Relaxed structures: F-43m InSb(110) on Pnnm In4Te3(010)

2 cells of InSb(110) on 1 of In4Te3(010), with [1-10] along [001]; the film is strained by −1.7% and −3.6% in the plane and +2.0% along its normal. The learned potential PET-MAD placed the film on the substrate, for up to three pairs of terminations. DFT then relaxed up to 6 Å on each side of the interface, with the rest of the substrate held and the rest of the film rigid, and the same atoms of each slab alone.

The strained slab of F-43m InSb(110) alone (20 In and 20 Sb atoms), relaxed in r2SCAN+rVV10:
40
Lattice="4.45 0 0 0 12.8343 0 0 0 35.84" pbc="T T F"
Sb 4.436 5.119 7.043
Sb 4.438 11.538 7.043
In 2.212 0.116 7.895
In 2.21 6.531 7.895
In 4.446 3.882 9.61
In 4.445 10.299 9.61
Sb 2.22 2.194 9.731
Sb 2.218 8.61 9.73
In 2.216 0.605 12.037
Sb 4.44 5.353 12.037
In 2.216 7.022 12.037
Sb 4.44 11.771 12.037
Sb 2.215 2.145 14.39
In 4.441 3.813 14.39
Sb 2.215 8.562 14.39
In 4.441 10.23 14.39
In 2.216 0.605 16.743
Sb 4.44 5.353 16.743
In 2.216 7.022 16.743
Sb 4.44 11.771 16.743
Sb 2.215 2.145 19.096
In 4.441 3.813 19.096
Sb 2.215 8.562 19.096
In 4.441 10.23 19.096
In 2.216 0.605 21.449
Sb 4.44 5.353 21.449
In 2.216 7.022 21.449
Sb 4.44 11.771 21.449
Sb 2.215 2.145 23.802
In 4.441 3.813 23.802
Sb 2.215 8.562 23.802
In 4.441 10.23 23.802
Sb 4.444 5.402 26.108
Sb 4.444 11.82 26.108
In 2.22 0.674 26.228
In 2.22 7.091 26.228
In 4.438 3.324 27.944
In 4.438 9.742 27.944
Sb 2.213 1.912 28.797
Sb 2.213 8.329 28.797
